Relaxed structures from a DFT study of SiH4 adsorbed on Pt(111), with a quarter layer of O in fcc hollows (2×2)

They can include metastable forms and reference structures, such as a clean host or a free molecule. Learned potentials proposed many of the starting structures, and made any amorphous part.

A slab (H4O4Pt64Si), relaxed in r2SCAN+rVV10 with the first 32 atoms held:
73
Lattice="11.1024 0 0 -5.5512 9.615 0 0 0 25" pbc="T T F"
Pt 0 1.603 5
Pt 2.776 1.603 5
Pt 5.551 1.603 5
Pt 8.327 1.603 5
Pt -1.388 4.006 5
Pt 1.388 4.006 5
Pt 4.163 4.006 5
Pt 6.939 4.006 5
Pt -2.776 6.41 5
Pt 0 6.41 5
Pt 2.776 6.41 5
Pt 5.551 6.41 5
Pt -4.163 8.814 5
Pt -1.388 8.814 5
Pt 1.388 8.814 5
Pt 4.163 8.814 5
Pt 1.388 0.801 7.266
Pt 4.163 0.801 7.266
Pt 6.939 0.801 7.266
Pt 9.715 0.801 7.266
Pt 0 3.205 7.266
Pt 2.776 3.205 7.266
Pt 5.551 3.205 7.266
Pt 8.327 3.205 7.266
Pt -1.388 5.609 7.266
Pt 1.388 5.609 7.266
Pt 4.163 5.609 7.266
Pt 6.939 5.609 7.266
Pt -2.776 8.012 7.266
Pt 0 8.012 7.266
Pt 2.776 8.012 7.266
Pt 5.551 8.012 7.266
Pt -1.359 2.373 9.49
Pt 4.205 2.373 9.49
Pt -2.749 4.792 9.506
Pt 0.04 4.798 9.49
Pt 2.802 4.798 9.502
Pt 5.592 4.785 9.494
Pt -4.123 7.187 9.495
Pt 1.429 7.209 9.531
Pt -5.529 9.597 9.501
Pt -2.728 9.594 9.49
Pt 0.054 9.583 9.543
Pt 2.798 9.58 9.531
Pt 1.422 2.384 9.607
Pt 6.979 2.377 9.624
Pt -1.345 7.19 9.624
Pt 4.204 7.188 9.639
Pt -1.341 3.978 11.725
Pt 4.221 3.967 11.727
Pt -4.101 8.783 11.727
Pt 0.101 1.619 11.848
Pt 2.761 1.611 11.83
Pt 8.338 1.607 11.848
Pt 1.424 3.91 11.848
Pt 0.002 6.398 11.848
Pt 5.577 6.395 11.831
Pt 5.63 1.616 11.858
Pt 6.989 3.915 11.869
Pt -2.671 6.412 11.87
Pt 2.87 6.351 11.865
Pt -1.36 8.738 11.86
Pt 4.262 8.761 11.864
Pt 1.391 8.812 11.974
H 2.806 7.994 12.713
O 4.174 0.795 13
O 9.792 0.82 13.02
O 1.411 5.532 13.02
O 7 5.573 13.006
Si 1.119 8.973 14.31
H 6.607 0.78 14.73
H -0.119 8.274 14.736
H 2.283 8.331 14.973

A slab (H4O4Pt64Si), relaxed in r2SCAN+rVV10 with the first 32 atoms held:
73
Lattice="11.1024 0 0 -5.5512 9.615 0 0 0 25" pbc="T T F"
Pt 0 1.603 5
Pt 2.776 1.603 5
Pt 5.551 1.603 5
Pt 8.327 1.603 5
Pt -1.388 4.006 5
Pt 1.388 4.006 5
Pt 4.163 4.006 5
Pt 6.939 4.006 5
Pt -2.776 6.41 5
Pt 0 6.41 5
Pt 2.776 6.41 5
Pt 5.551 6.41 5
Pt -4.163 8.814 5
Pt -1.388 8.814 5
Pt 1.388 8.814 5
Pt 4.163 8.814 5
Pt 1.388 0.801 7.266
Pt 4.163 0.801 7.266
Pt 6.939 0.801 7.266
Pt 9.715 0.801 7.266
Pt 0 3.205 7.266
Pt 2.776 3.205 7.266
Pt 5.551 3.205 7.266
Pt 8.327 3.205 7.266
Pt -1.388 5.609 7.266
Pt 1.388 5.609 7.266
Pt 4.163 5.609 7.266
Pt 6.939 5.609 7.266
Pt -2.776 8.012 7.266
Pt 0 8.012 7.266
Pt 2.776 8.012 7.266
Pt 5.551 8.012 7.266
Pt -1.345 2.372 9.494
Pt 4.192 2.37 9.493
Pt -2.751 4.797 9.497
Pt 0.037 4.791 9.495
Pt 2.806 4.792 9.503
Pt 5.593 4.794 9.49
Pt -4.126 7.216 9.531
Pt 1.424 7.183 9.497
Pt -5.501 9.588 9.542
Pt -2.759 9.588 9.535
Pt 0.021 9.592 9.5
Pt 2.822 9.59 9.492
Pt 1.427 2.382 9.637
Pt 6.976 2.377 9.604
Pt -1.356 7.193 9.623
Pt 4.205 7.191 9.626
Pt -1.342 3.979 11.725
Pt 4.223 3.978 11.727
Pt 1.44 8.77 11.728
Pt 5.663 1.596 11.847
Pt 8.311 1.595 11.831
Pt 6.986 3.899 11.845
Pt 1.434 3.952 11.849
Pt 5.552 6.382 11.841
Pt 0.048 1.635 11.87
Pt 2.823 1.639 11.865
Pt -2.683 6.389 11.855
Pt -0.007 6.416 11.851
Pt 2.874 6.415 11.868
Pt -1.337 8.737 11.86
Pt 4.2 8.732 11.867
Pt -4.121 8.726 11.982
H 1.448 0.737 12.712
O 4.267 0.77 13.02
O 9.709 0.773 13.016
O 6.99 5.529 13.002
O 1.433 5.594 13.006
Si -4.125 8.394 14.316
H 5.786 7.614 14.73
H -2.894 7.684 14.747
H 1.383 0.108 14.98

A slab (H4O4Pt64Si), relaxed in r2SCAN+rVV10 with the first 32 atoms held:
73
Lattice="11.1024 0 0 -5.5512 9.615 0 0 0 25" pbc="T T F"
Pt 0 1.603 5
Pt 2.776 1.603 5
Pt 5.551 1.603 5
Pt 8.327 1.603 5
Pt -1.388 4.006 5
Pt 1.388 4.006 5
Pt 4.163 4.006 5
Pt 6.939 4.006 5
Pt -2.776 6.41 5
Pt 0 6.41 5
Pt 2.776 6.41 5
Pt 5.551 6.41 5
Pt -4.163 8.814 5
Pt -1.388 8.814 5
Pt 1.388 8.814 5
Pt 4.163 8.814 5
Pt 1.388 0.801 7.266
Pt 4.163 0.801 7.266
Pt 6.939 0.801 7.266
Pt 9.715 0.801 7.266
Pt 0 3.205 7.266
Pt 2.776 3.205 7.266
Pt 5.551 3.205 7.266
Pt 8.327 3.205 7.266
Pt -1.388 5.609 7.266
Pt 1.388 5.609 7.266
Pt 4.163 5.609 7.266
Pt 6.939 5.609 7.266
Pt -2.776 8.012 7.266
Pt 0 8.012 7.266
Pt 2.776 8.012 7.266
Pt 5.551 8.012 7.266
Pt -1.346 2.409 9.51
Pt 4.208 2.386 9.483
Pt -2.725 4.789 9.509
Pt 0.057 4.816 9.548
Pt 5.592 4.785 9.492
Pt -4.118 7.187 9.487
Pt -5.522 9.61 9.485
Pt -2.725 9.599 9.484
Pt 0.05 9.592 9.534
Pt 2.793 9.585 9.519
Pt 1.432 2.387 9.587
Pt 6.986 2.386 9.622
Pt 2.792 4.827 9.553
Pt -1.356 7.198 9.611
Pt 1.404 7.215 9.591
Pt 4.211 7.199 9.61
Pt 4.24 3.962 11.741
Pt -4.101 8.792 11.726
Pt 0.133 1.619 11.824
Pt 2.777 1.605 11.798
Pt 8.371 1.628 11.835
Pt -1.301 3.982 11.819
Pt -2.698 6.436 11.824
Pt 5.567 6.42 11.808
Pt -1.358 8.744 11.828
Pt 4.247 8.75 11.808
Pt 5.643 1.633 11.863
Pt 7.006 3.939 11.861
Pt 2.879 6.303 11.908
Pt 1.454 8.807 11.941
Pt 1.482 3.973 11.952
Pt 0.076 6.353 12.009
O 4.206 0.796 12.994
O 9.814 0.784 12.984
H -0.832 5.17 12.973
O 6.981 5.589 13.002
H 1.588 9.421 13.386
H 1.573 3.916 13.489
Si 1.231 7.29 13.766
O 2.653 6.571 13.964
H 0.572 7.666 15.037

A slab (H4O4Pt64Si), relaxed in r2SCAN+rVV10 with the first 32 atoms held:
73
Lattice="11.1024 0 0 -5.5512 9.615 0 0 0 25" pbc="T T F"
Pt 0 1.603 5
Pt 2.776 1.603 5
Pt 5.551 1.603 5
Pt 8.327 1.603 5
Pt -1.388 4.006 5
Pt 1.388 4.006 5
Pt 4.163 4.006 5
Pt 6.939 4.006 5
Pt -2.776 6.41 5
Pt 0 6.41 5
Pt 2.776 6.41 5
Pt 5.551 6.41 5
Pt -4.163 8.814 5
Pt -1.388 8.814 5
Pt 1.388 8.814 5
Pt 4.163 8.814 5
Pt 1.388 0.801 7.266
Pt 4.163 0.801 7.266
Pt 6.939 0.801 7.266
Pt 9.715 0.801 7.266
Pt 0 3.205 7.266
Pt 2.776 3.205 7.266
Pt 5.551 3.205 7.266
Pt 8.327 3.205 7.266
Pt -1.388 5.609 7.266
Pt 1.388 5.609 7.266
Pt 4.163 5.609 7.266
Pt 6.939 5.609 7.266
Pt -2.776 8.012 7.266
Pt 0 8.012 7.266
Pt 2.776 8.012 7.266
Pt 5.551 8.012 7.266
Pt -1.359 2.366 9.494
Pt 4.208 2.367 9.495
Pt -2.744 4.788 9.503
Pt 0.042 4.79 9.49
Pt 2.801 4.793 9.497
Pt 5.589 4.787 9.495
Pt -4.127 7.179 9.497
Pt 1.426 7.213 9.531
Pt -5.53 9.589 9.5
Pt -2.728 9.586 9.492
Pt 0.05 9.585 9.542
Pt 2.793 9.585 9.535
Pt 1.425 2.372 9.603
Pt 6.979 2.378 9.636
Pt -1.345 7.186 9.625
Pt 4.196 7.188 9.623
Pt -1.327 3.97 11.727
Pt 4.211 3.971 11.725
Pt -4.109 8.763 11.728
Pt 0.113 1.589 11.847
Pt 2.762 1.587 11.831
Pt 1.437 3.89 11.845
Pt 6.987 3.943 11.848
Pt 0.003 6.372 11.841
Pt 5.603 1.628 11.874
Pt 8.374 1.631 11.868
Pt -2.676 6.408 11.867
Pt 2.87 6.38 11.856
Pt 5.546 6.409 11.851
Pt -1.349 8.723 11.866
Pt 4.215 8.729 11.858
Pt 1.432 8.718 11.983
H 6.997 0.729 12.719
O 4.161 0.764 13.015
O 9.82 0.761 13.019
O 1.441 5.519 13.002
O 6.986 5.586 13.005
Si 1.424 8.384 14.317
H 0.24 7.592 14.729
H 2.659 7.686 14.751
H 6.917 0.097 14.983

A slab (H4O4Pt64Si), relaxed in r2SCAN+rVV10 with the first 32 atoms held:
73
Lattice="11.1024 0 0 -5.5512 9.615 0 0 0 25" pbc="T T F"
Pt 0 1.603 5
Pt 2.776 1.603 5
Pt 5.551 1.603 5
Pt 8.327 1.603 5
Pt -1.388 4.006 5
Pt 1.388 4.006 5
Pt 4.163 4.006 5
Pt 6.939 4.006 5
Pt -2.776 6.41 5
Pt 0 6.41 5
Pt 2.776 6.41 5
Pt 5.551 6.41 5
Pt -4.163 8.814 5
Pt -1.388 8.814 5
Pt 1.388 8.814 5
Pt 4.163 8.814 5
Pt 1.388 0.801 7.266
Pt 4.163 0.801 7.266
Pt 6.939 0.801 7.266
Pt 9.715 0.801 7.266
Pt 0 3.205 7.266
Pt 2.776 3.205 7.266
Pt 5.551 3.205 7.266
Pt 8.327 3.205 7.266
Pt -1.388 5.609 7.266
Pt 1.388 5.609 7.266
Pt 4.163 5.609 7.266
Pt 6.939 5.609 7.266
Pt -2.776 8.012 7.266
Pt 0 8.012 7.266
Pt 2.776 8.012 7.266
Pt 5.551 8.012 7.266
Pt -1.357 2.402 9.534
Pt 4.196 2.38 9.495
Pt -2.728 4.777 9.542
Pt 0.014 4.773 9.53
Pt 2.797 4.791 9.497
Pt 5.6 4.786 9.494
Pt -4.118 7.183 9.493
Pt 1.42 7.182 9.49
Pt -5.522 9.608 9.5
Pt -2.733 9.598 9.497
Pt 0.028 9.596 9.502
Pt 2.819 9.607 9.493
Pt 1.419 2.385 9.623
Pt 6.976 2.38 9.637
Pt -1.35 7.185 9.625
Pt 4.205 7.193 9.604
Pt 4.209 3.98 11.725
Pt -4.1 8.79 11.728
Pt 1.442 8.777 11.728
Pt 5.621 1.59 11.849
Pt 0.025 6.423 11.84
Pt 2.892 6.423 11.845
Pt 5.55 6.427 11.832
Pt 4.224 8.72 11.848
Pt 8.318 1.544 11.865
Pt 0.09 1.597 11.859
Pt 2.766 1.605 11.851
Pt 1.452 3.936 11.855
Pt 6.935 3.948 11.869
Pt -2.686 6.419 11.868
Pt -1.343 8.725 11.868
Pt -1.291 4.014 11.981
H 8.42 3.184 12.711
O 9.793 0.727 13.02
O 4.198 0.769 13.006
O 1.483 5.604 13.001
O 6.961 5.626 13.017
Si -1.007 4.184 14.315
H 0.208 3.448 14.746
H -0.9 5.605 14.725
H 8.91 3.582 14.981

A slab (H4O4Pt64Si), relaxed in r2SCAN+rVV10 with the first 32 atoms held:
73
Lattice="11.1024 0 0 -5.5512 9.615 0 0 0 25" pbc="T T F"
Pt 0 1.603 5
Pt 2.776 1.603 5
Pt 5.551 1.603 5
Pt 8.327 1.603 5
Pt -1.388 4.006 5
Pt 1.388 4.006 5
Pt 4.163 4.006 5
Pt 6.939 4.006 5
Pt -2.776 6.41 5
Pt 0 6.41 5
Pt 2.776 6.41 5
Pt 5.551 6.41 5
Pt -4.163 8.814 5
Pt -1.388 8.814 5
Pt 1.388 8.814 5
Pt 4.163 8.814 5
Pt 1.388 0.801 7.266
Pt 4.163 0.801 7.266
Pt 6.939 0.801 7.266
Pt 9.715 0.801 7.266
Pt 0 3.205 7.266
Pt 2.776 3.205 7.266
Pt 5.551 3.205 7.266
Pt 8.327 3.205 7.266
Pt -1.388 5.609 7.266
Pt 1.388 5.609 7.266
Pt 4.163 5.609 7.266
Pt 6.939 5.609 7.266
Pt -2.776 8.012 7.266
Pt 0 8.012 7.266
Pt 2.776 8.012 7.266
Pt 5.551 8.012 7.266
Pt -1.359 2.369 9.493
Pt 4.207 2.371 9.495
Pt -2.745 4.791 9.503
Pt 0.042 4.793 9.49
Pt 2.801 4.796 9.497
Pt 5.588 4.79 9.495
Pt -4.127 7.182 9.497
Pt 1.425 7.215 9.53
Pt -5.53 9.592 9.5
Pt -2.729 9.589 9.492
Pt 0.05 9.588 9.542
Pt 2.793 9.587 9.535
Pt 1.425 2.376 9.604
Pt 6.978 2.381 9.637
Pt -1.346 7.19 9.625
Pt 4.196 7.192 9.623
Pt -1.328 3.976 11.727
Pt 4.209 3.978 11.725
Pt -4.111 8.769 11.728
Pt 0.113 1.595 11.847
Pt 2.76 1.593 11.831
Pt 1.435 3.898 11.845
Pt 6.985 3.951 11.849
Pt 0.001 6.381 11.841
Pt 5.6 1.634 11.871
Pt 8.374 1.638 11.865
Pt -2.676 6.413 11.867
Pt 2.868 6.388 11.855
Pt 5.544 6.415 11.85
Pt -1.351 8.73 11.867
Pt 4.214 8.736 11.86
Pt 1.43 8.725 11.983
H 7 0.737 12.711
O 4.158 0.772 13.016
O 9.819 0.769 13.019
O 1.439 5.527 13.001
O 6.985 5.594 13.006
Si 1.427 8.39 14.317
H 0.233 7.613 14.732
H 2.655 7.676 14.747
H 6.94 0.101 14.985

A slab (H4O4Pt64Si), relaxed in r2SCAN+rVV10 with the first 32 atoms held:
73
Lattice="11.1024 0 0 -5.5512 9.615 0 0 0 25" pbc="T T F"
Pt 0 1.603 5
Pt 2.776 1.603 5
Pt 5.551 1.603 5
Pt 8.327 1.603 5
Pt -1.388 4.006 5
Pt 1.388 4.006 5
Pt 4.163 4.006 5
Pt 6.939 4.006 5
Pt -2.776 6.41 5
Pt 0 6.41 5
Pt 2.776 6.41 5
Pt 5.551 6.41 5
Pt -4.163 8.814 5
Pt -1.388 8.814 5
Pt 1.388 8.814 5
Pt 4.163 8.814 5
Pt 1.388 0.801 7.266
Pt 4.163 0.801 7.266
Pt 6.939 0.801 7.266
Pt 9.715 0.801 7.266
Pt 0 3.205 7.266
Pt 2.776 3.205 7.266
Pt 5.551 3.205 7.266
Pt 8.327 3.205 7.266
Pt -1.388 5.609 7.266
Pt 1.388 5.609 7.266
Pt 4.163 5.609 7.266
Pt 6.939 5.609 7.266
Pt -2.776 8.012 7.266
Pt 0 8.012 7.266
Pt 2.776 8.012 7.266
Pt 5.551 8.012 7.266
Pt -1.348 2.379 9.495
Pt 4.204 2.402 9.531
Pt -2.754 4.789 9.502
Pt 0.048 4.787 9.489
Pt 2.83 4.776 9.544
Pt 5.573 4.772 9.531
Pt -4.135 7.181 9.491
Pt 1.43 7.18 9.49
Pt -5.524 9.599 9.506
Pt -2.736 9.605 9.491
Pt 0.026 9.605 9.501
Pt 2.817 9.592 9.495
Pt 1.431 2.382 9.624
Pt 6.979 2.38 9.638
Pt -1.354 7.191 9.607
Pt 4.203 7.184 9.625
Pt -1.325 3.976 11.727
Pt -4.116 8.786 11.725
Pt 1.445 8.774 11.727
Pt 2.778 1.591 11.848
Pt 8.354 1.587 11.832
Pt -2.675 6.426 11.848
Pt -0.014 6.418 11.83
Pt 5.562 6.413 11.848
Pt -1.351 8.718 11.847
Pt 5.648 1.543 11.864
Pt 0.105 1.604 11.869
Pt 1.415 3.931 11.859
Pt 7.038 3.952 11.864
Pt 2.855 6.424 11.859
Pt 4.214 8.722 11.869
Pt 4.165 4.005 11.976
H 5.577 3.19 12.715
O 4.187 0.725 13.019
O 9.776 0.765 13.006
O 1.398 5.603 12.999
O 7.017 5.626 13.02
Si 3.889 4.163 14.313
H 2.631 3.496 14.732
H 3.86 5.586 14.734
H 5.032 3.49 14.982

A slab (H4O4Pt64Si), relaxed in r2SCAN+rVV10 with the first 32 atoms held:
73
Lattice="11.1024 0 0 -5.5512 9.615 0 0 0 25" pbc="T T F"
Pt 0 1.603 5
Pt 2.776 1.603 5
Pt 5.551 1.603 5
Pt 8.327 1.603 5
Pt -1.388 4.006 5
Pt 1.388 4.006 5
Pt 4.163 4.006 5
Pt 6.939 4.006 5
Pt -2.776 6.41 5
Pt 0 6.41 5
Pt 2.776 6.41 5
Pt 5.551 6.41 5
Pt -4.163 8.814 5
Pt -1.388 8.814 5
Pt 1.388 8.814 5
Pt 4.163 8.814 5
Pt 1.388 0.801 7.266
Pt 4.163 0.801 7.266
Pt 6.939 0.801 7.266
Pt 9.715 0.801 7.266
Pt 0 3.205 7.266
Pt 2.776 3.205 7.266
Pt 5.551 3.205 7.266
Pt 8.327 3.205 7.266
Pt -1.388 5.609 7.266
Pt 1.388 5.609 7.266
Pt 4.163 5.609 7.266
Pt 6.939 5.609 7.266
Pt -2.776 8.012 7.266
Pt 0 8.012 7.266
Pt 2.776 8.012 7.266
Pt 5.551 8.012 7.266
Pt -1.344 2.376 9.5
Pt 4.206 2.376 9.5
Pt -2.739 4.79 9.508
Pt 0.047 4.785 9.501
Pt 2.809 4.788 9.511
Pt 5.594 4.787 9.498
Pt -4.121 7.183 9.501
Pt 1.431 7.183 9.5
Pt -5.516 9.595 9.511
Pt -2.729 9.593 9.501
Pt 0.034 9.595 9.509
Pt 2.823 9.592 9.499
Pt 1.434 2.377 9.618
Pt 6.985 2.377 9.61
Pt -1.341 7.187 9.617
Pt 4.208 7.186 9.618
Pt -1.326 3.97 11.737
Pt 4.228 3.97 11.738
Pt -4.099 8.778 11.735
Pt 1.452 8.781 11.734
Pt 8.337 1.6 11.846
Pt 0.113 1.603 11.871
Pt 2.785 1.599 11.855
Pt 5.662 1.604 11.864
Pt 1.444 3.912 11.872
Pt 6.995 3.915 11.852
Pt -2.663 6.413 11.871
Pt 0.008 6.406 11.852
Pt 2.886 6.409 11.871
Pt 5.557 6.408 11.854
Pt -1.329 8.72 11.872
Pt 4.219 8.72 11.871
O 4.226 0.769 12.998
O 9.776 0.769 12.997
O 1.446 5.576 12.999
O 6.999 5.578 12.993
H 8.371 3.287 14.741
H 5.95 3.293 14.803
H 7.153 1.193 14.897
Si 7.172 2.619 15.311
H 7.208 2.706 16.793

A slab (H4O4Pt64Si), relaxed in rev-vdW-DF2 with the first 32 atoms held:
73
Lattice="11.1835 0 0 -5.5917 9.6852 0 0 0 25.1825" pbc="T T F"
Pt 0 1.615 5.036
Pt 2.796 1.615 5.036
Pt 5.591 1.615 5.036
Pt 8.388 1.615 5.036
Pt -1.398 4.035 5.036
Pt 1.398 4.035 5.036
Pt 4.193 4.035 5.036
Pt 6.99 4.035 5.036
Pt -2.796 6.457 5.036
Pt 0 6.457 5.036
Pt 2.796 6.457 5.036
Pt 5.592 6.457 5.036
Pt -4.193 8.878 5.036
Pt -1.398 8.878 5.036
Pt 1.398 8.878 5.036
Pt 4.193 8.878 5.036
Pt 1.398 0.807 7.319
Pt 4.193 0.807 7.319
Pt 6.99 0.807 7.319
Pt 9.786 0.807 7.319
Pt 0 3.228 7.319
Pt 2.796 3.228 7.319
Pt 5.592 3.228 7.319
Pt 8.388 3.228 7.319
Pt -1.398 5.65 7.319
Pt 1.398 5.65 7.319
Pt 4.193 5.65 7.319
Pt 6.99 5.65 7.319
Pt -2.796 8.07 7.319
Pt 0 8.07 7.319
Pt 2.796 8.07 7.319
Pt 5.592 8.07 7.319
Pt -1.362 2.398 9.566
Pt 4.226 2.398 9.566
Pt -2.769 4.829 9.576
Pt 0.038 4.825 9.568
Pt 2.821 4.828 9.578
Pt 5.628 4.827 9.565
Pt -4.16 7.24 9.568
Pt 1.432 7.239 9.568
Pt -5.566 9.67 9.578
Pt -2.758 9.667 9.568
Pt 0.025 9.668 9.576
Pt 2.834 9.666 9.565
Pt 1.434 2.4 9.687
Pt 7.025 2.4 9.679
Pt -1.362 7.243 9.687
Pt 4.23 7.243 9.687
Pt -1.348 4.005 11.817
Pt 4.246 4.005 11.816
Pt -4.143 8.848 11.815
Pt 1.449 8.85 11.816
Pt 2.793 1.616 11.936
Pt 5.688 1.618 11.94
Pt 8.386 1.615 11.922
Pt 7.034 3.95 11.938
Pt -0.003 6.458 11.936
Pt 5.588 6.458 11.936
Pt 0.098 1.619 11.951
Pt 1.442 3.949 11.951
Pt -2.698 6.462 11.952
Pt 2.893 6.461 11.951
Pt -1.353 8.791 11.952
Pt 4.238 8.79 11.951
O 4.244 0.779 13.094
O 9.834 0.779 13.093
O 1.447 5.621 13.096
O 7.039 5.62 13.093
H 7.17 1.05 15.004
H 5.948 3.157 15.042
H 8.384 3.162 14.978
Si 7.181 2.455 15.507
H 7.221 2.451 16.998

A slab (H4O4Pt64Si), relaxed in vdW-DF2 with the first 32 atoms held:
73
Lattice="11.6431 0 0 -5.8215 10.0832 0 0 0 26.2175" pbc="T T F"
Pt 0 1.681 5.243
Pt 2.911 1.681 5.243
Pt 5.821 1.681 5.243
Pt 8.732 1.681 5.243
Pt -1.456 4.201 5.243
Pt 1.456 4.201 5.243
Pt 4.366 4.201 5.243
Pt 7.277 4.201 5.243
Pt -2.911 6.722 5.243
Pt 0 6.722 5.243
Pt 2.911 6.722 5.243
Pt 5.821 6.722 5.243
Pt -4.366 9.243 5.243
Pt -1.456 9.243 5.243
Pt 1.456 9.243 5.243
Pt 4.366 9.243 5.243
Pt 1.456 0.84 7.62
Pt 4.366 0.84 7.62
Pt 7.277 0.84 7.62
Pt 10.188 0.84 7.62
Pt 0 3.361 7.62
Pt 2.911 3.361 7.62
Pt 5.821 3.361 7.62
Pt 8.732 3.361 7.62
Pt -1.456 5.882 7.62
Pt 1.456 5.882 7.62
Pt 4.366 5.882 7.62
Pt 7.277 5.882 7.62
Pt -2.911 8.402 7.62
Pt 0 8.402 7.62
Pt 2.911 8.402 7.62
Pt 5.821 8.402 7.62
Pt -1.412 2.503 9.97
Pt 4.409 2.492 9.958
Pt -2.869 5.017 9.982
Pt 0.037 5.013 9.97
Pt 2.939 5.027 9.967
Pt 5.872 5.024 9.953
Pt -4.326 7.528 9.954
Pt 1.499 7.526 9.953
Pt -5.794 10.066 9.967
Pt -2.864 10.061 9.959
Pt 0.033 10.064 9.971
Pt 2.964 10.062 9.953
Pt 1.51 2.489 10.075
Pt 7.318 2.489 10.072
Pt -1.408 7.543 10.073
Pt 4.414 7.535 10.081
Pt 4.44 4.166 12.291
Pt -4.299 9.198 12.291
Pt 1.533 9.197 12.29
Pt 8.705 1.677 12.438
Pt -1.376 4.157 12.362
Pt -0.012 6.748 12.443
Pt 0.162 1.679 12.461
Pt 2.901 1.687 12.461
Pt 5.965 1.689 12.476
Pt 1.539 4.063 12.46
Pt 7.326 4.063 12.453
Pt -2.767 6.75 12.453
Pt 3.063 6.737 12.483
Pt 5.802 6.733 12.47
Pt -1.392 9.115 12.476
Pt 4.431 9.104 12.483
O 4.435 0.801 13.544
O 10.255 0.81 13.524
O 1.517 5.84 13.524
O 7.356 5.836 13.524
H -1.342 4.152 14.294
Si -1.575 4.192 15.809
H 8.918 3.315 16.097
H -1.849 5.597 16.167
H -0.335 3.696 16.436

A slab (H4O4Pt64Si), relaxed in rev-vdW-DF2 with the first 32 atoms held:
73
Lattice="11.1835 0 0 -5.5917 9.6852 0 0 0 25.1825" pbc="T T F"
Pt 0 1.615 5.036
Pt 2.796 1.615 5.036
Pt 5.591 1.615 5.036
Pt 8.388 1.615 5.036
Pt -1.398 4.035 5.036
Pt 1.398 4.035 5.036
Pt 4.193 4.035 5.036
Pt 6.99 4.035 5.036
Pt -2.796 6.457 5.036
Pt 0 6.457 5.036
Pt 2.796 6.457 5.036
Pt 5.592 6.457 5.036
Pt -4.193 8.878 5.036
Pt -1.398 8.878 5.036
Pt 1.398 8.878 5.036
Pt 4.193 8.878 5.036
Pt 1.398 0.807 7.319
Pt 4.193 0.807 7.319
Pt 6.99 0.807 7.319
Pt 9.786 0.807 7.319
Pt 0 3.228 7.319
Pt 2.796 3.228 7.319
Pt 5.592 3.228 7.319
Pt 8.388 3.228 7.319
Pt -1.398 5.65 7.319
Pt 1.398 5.65 7.319
Pt 4.193 5.65 7.319
Pt 6.99 5.65 7.319
Pt -2.796 8.07 7.319
Pt 0 8.07 7.319
Pt 2.796 8.07 7.319
Pt 5.592 8.07 7.319
Pt -1.362 2.425 9.577
Pt 4.233 2.405 9.552
Pt -2.751 4.826 9.576
Pt 0.051 4.85 9.612
Pt 5.629 4.822 9.561
Pt 2.809 4.862 9.616
Pt -4.155 7.241 9.555
Pt -5.567 9.68 9.553
Pt -2.751 9.672 9.552
Pt 0.044 9.665 9.598
Pt 2.81 9.66 9.586
Pt 1.436 2.404 9.652
Pt 7.031 2.405 9.692
Pt -1.371 7.253 9.675
Pt 1.41 7.27 9.655
Pt 4.235 7.254 9.677
Pt 4.261 3.995 11.822
Pt -4.137 8.858 11.807
Pt 0.125 1.63 11.906
Pt 2.793 1.617 11.882
Pt 5.674 1.645 11.943
Pt 8.426 1.641 11.923
Pt -1.318 4.011 11.896
Pt 7.05 3.97 11.944
Pt -2.723 6.483 11.904
Pt 5.605 6.467 11.893
Pt -1.373 8.812 11.907
Pt 4.271 8.816 11.891
Pt 1.486 4.003 12.016
Pt 2.897 6.356 11.983
Pt 1.458 8.869 12.017
Pt 0.069 6.402 12.077
O 4.231 0.802 13.092
O 9.883 0.789 13.082
H -0.817 5.203 13.059
O 7.029 5.63 13.1
H 1.599 9.555 13.444
H 1.587 3.936 13.569
Si 1.221 7.35 13.856
O 2.647 6.615 14.061
H 0.555 7.733 15.132

A slab (H4O4Pt64Si), relaxed in vdW-DF2 with the first 32 atoms held:
73
Lattice="11.6431 0 0 -5.8215 10.0832 0 0 0 26.2175" pbc="T T F"
Pt 0 1.681 5.243
Pt 2.911 1.681 5.243
Pt 5.821 1.681 5.243
Pt 8.732 1.681 5.243
Pt -1.456 4.201 5.243
Pt 1.456 4.201 5.243
Pt 4.366 4.201 5.243
Pt 7.277 4.201 5.243
Pt -2.911 6.722 5.243
Pt 0 6.722 5.243
Pt 2.911 6.722 5.243
Pt 5.821 6.722 5.243
Pt -4.366 9.243 5.243
Pt -1.456 9.243 5.243
Pt 1.456 9.243 5.243
Pt 4.366 9.243 5.243
Pt 1.456 0.84 7.62
Pt 4.366 0.84 7.62
Pt 7.277 0.84 7.62
Pt 10.188 0.84 7.62
Pt 0 3.361 7.62
Pt 2.911 3.361 7.62
Pt 5.821 3.361 7.62
Pt 8.732 3.361 7.62
Pt -1.456 5.882 7.62
Pt 1.456 5.882 7.62
Pt 4.366 5.882 7.62
Pt 7.277 5.882 7.62
Pt -2.911 8.402 7.62
Pt 0 8.402 7.62
Pt 2.911 8.402 7.62
Pt 5.821 8.402 7.62
Pt 0.021 0.003 9.933
Pt 4.417 2.496 9.933
Pt 5.872 5.017 9.946
Pt -4.316 7.533 9.934
Pt -2.855 10.072 9.931
Pt -1.409 2.534 9.976
Pt -2.847 5.022 9.971
Pt 0.068 5.064 10.019
Pt 2.923 5.084 10.04
Pt 0.062 10.062 10.003
Pt 2.922 10.051 9.986
Pt 1.506 2.529 10.056
Pt 7.335 2.502 10.082
Pt -1.402 7.546 10.081
Pt 4.408 7.546 10.07
Pt 1.468 7.584 10.084
Pt 4.485 4.115 12.295
Pt -4.302 9.222 12.269
Pt 0.173 1.708 12.408
Pt 2.89 1.689 12.377
Pt 8.764 1.723 12.434
Pt -1.341 4.176 12.415
Pt -2.803 6.782 12.388
Pt 5.818 6.752 12.393
Pt -1.418 9.147 12.392
Pt 4.446 9.138 12.375
Pt 5.97 1.734 12.484
Pt 7.377 4.099 12.473
Pt 3.042 6.524 12.499
Pt 1.573 4.144 12.594
Pt 1.521 9.207 12.59
Pt 0.108 6.649 12.68
O 4.419 0.835 13.514
O 10.302 0.81 13.502
O 7.336 5.871 13.525
H -0.842 5.38 13.568
H 1.65 9.936 14.001
H 1.641 4.084 14.156
Si 1.327 7.622 14.446
O 2.773 6.914 14.623
H 0.685 8.008 15.721
